Relaxed surfaces of ErCl2 (R3m)

Miller indices refer to the conventional cell with roughly a = 3.6 Å, c = 19.6 Å. A slab's termination, or an adsorbate's site, needn't be the most stable one. Unless it was free, the lattice is the bulk crystal's, which may come from another functional.

A (0001) slab (16 Cl and 8 Er atoms), relaxed in r2SCAN+D4 with the first 8 atoms held:
24
Lattice="3.6372 0 0 0 12.6171 0 0 0 25.2278" pbc="T T F"
Cl 0 0.001 11.052
Cl 1.819 3.155 11.059
Cl 0 6.31 11.052
Cl 1.819 9.464 11.059
Cl 0 2.103 14.169
Cl 1.819 5.257 14.176
Cl 0 8.411 14.169
Cl 1.819 11.566 14.176
Cl 0 0.001 7.643
Cl 1.819 3.156 7.637
Cl 0 6.309 7.643
Cl 1.819 9.464 7.637
Er 0 2.102 9.349
Er 1.819 5.248 9.349
Er 0 8.411 9.349
Er 1.819 11.556 9.349
Er 1.819 1.05 15.878
Er 0 4.195 15.878
Er 1.819 7.359 15.878
Er 0 10.504 15.878
Cl 0 2.103 17.592
Cl 1.819 5.257 17.585
Cl 0 8.412 17.592
Cl 1.819 11.566 17.585

A (11-20) slab (48 Cl and 24 Er atoms), relaxed in r2SCAN+D4:
72
Lattice="12.6171 0 0 -2.1047 13.0582 0 0 0 26.1915" pbc="T T F"
Cl 1.132 8.248 7.538
Cl 7.441 8.248 7.538
Cl 1.091 4.801 7.556
Cl 7.4 4.801 7.556
Er -0.744 6.547 7.804
Er 5.565 6.547 7.804
Cl 4.112 4.858 9.239
Cl 10.42 4.858 9.239
Cl 4.106 8.224 9.252
Cl 10.415 8.224 9.252
Cl 2.173 1.705 9.463
Cl 8.482 1.705 9.463
Er 1.956 6.53 9.5
Er 8.264 6.53 9.5
Cl 0.053 11.329 9.474
Cl 6.361 11.329 9.474
Er -1.8 13.055 9.709
Er 4.509 13.055 9.709
Cl 5.161 1.68 11.157
Cl 11.47 1.68 11.157
Er 5.226 6.536 11.16
Er 11.534 6.536 11.16
Cl 3.055 11.374 11.16
Cl 9.364 11.374 11.16
Cl 0.999 4.814 11.315
Cl 7.308 4.814 11.315
Cl 1.006 8.245 11.319
Cl 7.315 8.245 11.319
Er 0.902 13.054 11.405
Er 7.21 13.054 11.405
Cl 4.158 4.81 12.965
Cl 10.466 4.81 12.965
Cl 4.157 8.249 12.973
Cl 10.465 8.249 12.973
Er 2.074 6.528 13.126
Er 8.382 6.528 13.126
Er 4.173 13.057 13.061
Er 10.482 13.057 13.061
Cl 2.055 1.717 13.222
Cl 8.364 1.717 13.222
Cl -0.048 11.342 13.231
Cl 6.26 11.342 13.231
Er 5.116 6.525 14.79
Er 11.425 6.525 14.79
Cl 5.217 1.718 14.877
Cl 11.526 1.718 14.877
Cl 3.106 11.341 14.881
Cl 9.415 11.341 14.881
Er 3.132 0.006 15.029
Er 9.441 0.006 15.029
Cl 0.958 4.843 15.032
Cl 7.266 4.843 15.032
Cl 0.958 8.211 15.035
Cl 7.267 8.211 15.035
Er 2.412 6.526 16.478
Er 8.72 6.526 16.478
Er 6.176 0.001 16.694
Er 12.484 0.001 16.694
Cl 4.265 4.801 16.716
Cl 10.573 4.801 16.716
Cl 4.28 8.234 16.727
Cl 10.589 8.234 16.727
Cl 2.013 1.697 16.941
Cl 8.321 1.697 16.941
Cl -0.086 11.385 16.954
Cl 6.222 11.385 16.954
Er 3.473 0.018 18.383
Er 9.782 0.018 18.383
Cl 3.204 11.33 18.635
Cl 9.512 11.33 18.635
Cl 5.349 1.718 18.653
Cl 11.658 1.718 18.653

A (1 0 -1 10) slab (56 Cl and 28 Er atoms), relaxed in r2SCAN+D4 with the first 36 atoms held:
84
Lattice="14.3455 0 0 -6.9647 12.5552 0 0 0 26.5011" pbc="T T F"
Cl 5.474 1.009 10.967
Cl 7.322 4.145 10.973
Cl 9.164 7.286 10.967
Cl -3.333 10.423 10.973
Er 7.942 1.669 11.864
Er 9.789 4.817 11.867
Er -2.713 7.946 11.864
Er -0.867 11.094 11.867
Cl 10.257 0.304 12.207
Cl 12.099 3.444 12.202
Cl -0.398 6.581 12.207
Cl 1.444 9.722 12.202
Cl 2.246 0.799 12.631
Cl 4.094 3.936 12.636
Cl 5.936 7.077 12.631
Cl 7.785 10.213 12.636
Er 4.715 1.459 13.528
Er 6.561 4.607 13.531
Er 8.405 7.737 13.528
Er -4.094 10.884 13.531
Cl 7.029 0.094 13.87
Cl 8.872 3.234 13.865
Cl 10.72 6.371 13.87
Cl -1.783 9.512 13.865
Cl 13.364 0.589 14.294
Cl 0.867 3.726 14.3
Cl 2.709 6.867 14.294
Cl 4.557 10.003 14.3
Er 1.487 1.249 15.192
Er 3.333 4.397 15.194
Er 5.178 7.527 15.192
Er 7.024 10.674 15.194
Cl 5.644 3.024 15.529
Cl 7.492 6.161 15.534
Cl -5.011 9.302 15.529
Cl -3.163 12.439 15.534
Cl 12.04 1.418 7.642
Cl 3.183 10.752 7.645
Cl 2.447 2.805 7.69
Cl -0.472 4.522 7.668
Cl 4.283 5.926 7.69
Cl 1.361 7.644 7.665
Cl 6.118 9.086 7.686
Cl -6.386 12.221 7.686
Er 0.105 2.045 8.619
Er 1.944 5.204 8.639
Er 3.808 8.34 8.619
Er 5.579 11.51 8.648
Cl 8.676 1.234 9.294
Cl 10.568 4.349 9.291
Cl -1.935 7.487 9.294
Cl -0.092 10.622 9.293
Er 11.146 1.826 10.195
Er -1.343 5.024 10.225
Er 0.512 8.164 10.221
Er 2.395 11.346 10.197
Cl 13.511 0.539 10.604
Cl 0.991 3.653 10.607
Cl 2.835 6.786 10.61
Cl 4.664 9.896 10.602
Cl 10.117 0.329 15.899
Cl 12.007 3.531 15.871
Cl -0.527 6.607 15.872
Cl 1.38 9.843 15.907
Er 12.578 1.047 16.817
Er 1.908 7.353 16.823
Er 0.091 4.188 16.9
Er 3.808 10.449 16.875
Cl 2.428 2.804 17.201
Cl 4.252 5.96 17.195
Cl 6.128 9.085 17.2
Cl -6.397 12.232 17.195
Cl 6.862 0.181 17.925
Cl 10.52 6.488 18.027
Er 11.222 3.967 18.348
Er 9.391 0.825 18.394
Er -1.251 7.085 18.362
Er 0.586 10.215 18.43
Cl -0.882 2.567 18.845
Cl 1.036 5.805 18.858
Cl 2.844 8.881 18.872
Cl 4.705 12.078 18.866
Cl 9.898 2.649 20.249
Cl -0.87 8.957 20.226

A (1 0 -1 10) slab (56 Cl and 28 Er atoms, net moment 0.2 μB), relaxed in r2SCAN+D4 with the first 36 atoms held:
84
Lattice="14.3455 0 0 -6.9647 12.5552 0 0 0 26.5011" pbc="T T F"
Cl 5.474 1.009 10.967
Cl 7.322 4.145 10.973
Cl 9.164 7.286 10.967
Cl -3.333 10.423 10.973
Er 7.942 1.669 11.864
Er 9.789 4.817 11.867
Er -2.713 7.946 11.864
Er -0.867 11.094 11.867
Cl 10.257 0.304 12.207
Cl 12.099 3.444 12.202
Cl -0.398 6.581 12.207
Cl 1.444 9.722 12.202
Cl 2.246 0.799 12.631
Cl 4.094 3.936 12.636
Cl 5.936 7.077 12.631
Cl 7.785 10.213 12.636
Er 4.715 1.459 13.528
Er 6.561 4.607 13.531
Er 8.405 7.737 13.528
Er -4.094 10.884 13.531
Cl 7.029 0.094 13.87
Cl 8.872 3.234 13.865
Cl 10.72 6.371 13.87
Cl -1.783 9.512 13.865
Cl 13.364 0.589 14.294
Cl 0.867 3.726 14.3
Cl 2.709 6.867 14.294
Cl 4.557 10.003 14.3
Er 1.487 1.249 15.192
Er 3.333 4.397 15.194
Er 5.178 7.527 15.192
Er 7.024 10.674 15.194
Cl 5.644 3.024 15.529
Cl 7.492 6.161 15.534
Cl -5.011 9.302 15.529
Cl -3.163 12.439 15.534
Cl 12.036 1.418 7.64
Cl 3.179 10.754 7.643
Cl 2.443 2.805 7.688
Cl -0.475 4.526 7.666
Cl 4.28 5.928 7.687
Cl 1.358 7.644 7.663
Cl 6.114 9.087 7.684
Cl -6.389 12.222 7.685
Er 0.098 2.048 8.618
Er 1.941 5.203 8.634
Er 3.803 8.343 8.616
Er 5.576 11.512 8.645
Cl 8.674 1.234 9.294
Cl 10.563 4.351 9.292
Cl -1.936 7.487 9.295
Cl -0.095 10.624 9.294
Er 11.146 1.828 10.193
Er -1.347 5.022 10.224
Er 0.511 8.167 10.22
Er 2.394 11.346 10.195
Cl 13.508 0.539 10.602
Cl 0.99 3.656 10.605
Cl 2.833 6.785 10.606
Cl 4.662 9.897 10.601
Cl 10.116 0.344 15.899
Cl 11.995 3.538 15.874
Cl -0.534 6.608 15.895
Cl 1.368 9.834 15.896
Er 12.582 1.049 16.812
Er 1.913 7.349 16.824
Er 0.099 4.187 16.889
Er 3.801 10.453 16.878
Cl 2.421 2.806 17.205
Cl 4.25 5.959 17.197
Cl 6.123 9.088 17.203
Cl -6.403 12.238 17.197
Cl 6.838 0.196 17.874
Cl 10.538 6.52 17.982
Er 11.225 4.017 18.34
Er 9.362 0.77 18.396
Er -1.23 7.091 18.403
Er 0.594 10.255 18.404
Cl -0.904 2.584 18.843
Cl 1.037 5.793 18.867
Cl 2.837 8.872 18.86
Cl 4.707 12.091 18.862
Cl 9.824 2.693 20.18
Cl -0.871 8.994 20.218

A (01-18) slab (48 Cl and 24 Er atoms, net moment 1.4 μB), relaxed in r2SCAN+D4 with the first 24 atoms held:
72
Lattice="11.2436 0 0 -4.702 13.784 0 0 0 25.7128" pbc="T T F"
Cl 2.802 0.955 11.512
Cl 1.623 4.4 11.507
Cl 0.451 7.847 11.512
Cl -0.728 11.292 11.507
Er 5.361 1.84 11.564
Er 4.185 5.277 11.567
Er 3.01 8.732 11.564
Er 1.834 12.169 11.567
Cl 7.721 0.713 12.268
Cl 6.55 4.161 12.273
Cl 5.37 7.605 12.268
Cl 4.199 11.053 12.273
Cl -0.139 1.871 13.445
Cl -1.319 5.316 13.44
Cl -2.49 8.763 13.445
Cl -3.67 12.208 13.44
Er 2.42 2.756 13.498
Er 1.243 6.194 13.5
Er 0.069 9.648 13.498
Er -1.108 13.086 13.5
Cl 4.78 1.629 14.201
Cl 3.608 5.077 14.206
Cl 2.429 8.521 14.201
Cl 1.257 11.969 14.206
Cl -0.188 1.836 6.004
Cl -2.515 8.737 5.951
Cl 7.58 2.528 7.63
Cl 6.35 6.055 7.638
Cl 5.181 9.427 7.629
Cl 4.036 12.988 7.649
Er 10.051 3.493 7.834
Er 8.892 6.86 7.82
Er 7.674 10.3 7.816
Er -4.633 13.751 7.881
Cl -2.274 12.63 8.045
Cl 0.054 5.795 8.159
Cl 5.756 0.044 9.577
Cl 4.541 3.472 9.56
Er 7.113 4.352 9.611
Cl 3.412 6.936 9.579
Cl 2.194 10.372 9.56
Er 4.768 11.258 9.606
Er 8.327 0.923 9.67
Er 6.01 7.824 9.654
Cl 9.481 3.274 10.403
Cl 8.32 6.627 10.407
Cl 7.111 10.184 10.403
Cl 5.973 13.565 10.426
Cl 8.153 2.789 15.324
Cl 6.978 6.226 15.323
Cl 5.811 9.642 15.329
Cl 4.612 13.152 15.328
Er 0.671 0.165 15.443
Er -0.502 3.666 15.411
Er -1.688 7.12 15.416
Er -2.891 10.614 15.441
Cl -1.647 12.898 16.145
Cl 1.834 2.547 16.152
Cl 0.657 5.991 16.15
Cl -0.517 9.434 16.151
Er 8.907 1.106 17.305
Er 7.736 4.567 17.288
Er 6.546 8.017 17.307
Er 5.444 11.477 17.271
Cl 11.23 0.034 18.086
Cl 10.056 3.446 18.061
Cl 8.888 6.871 18.064
Cl 7.733 10.284 18.083
Cl 6.869 2.355 18.409
Cl 5.698 5.784 18.409
Cl 4.539 9.248 18.412
Cl 3.366 12.69 18.411
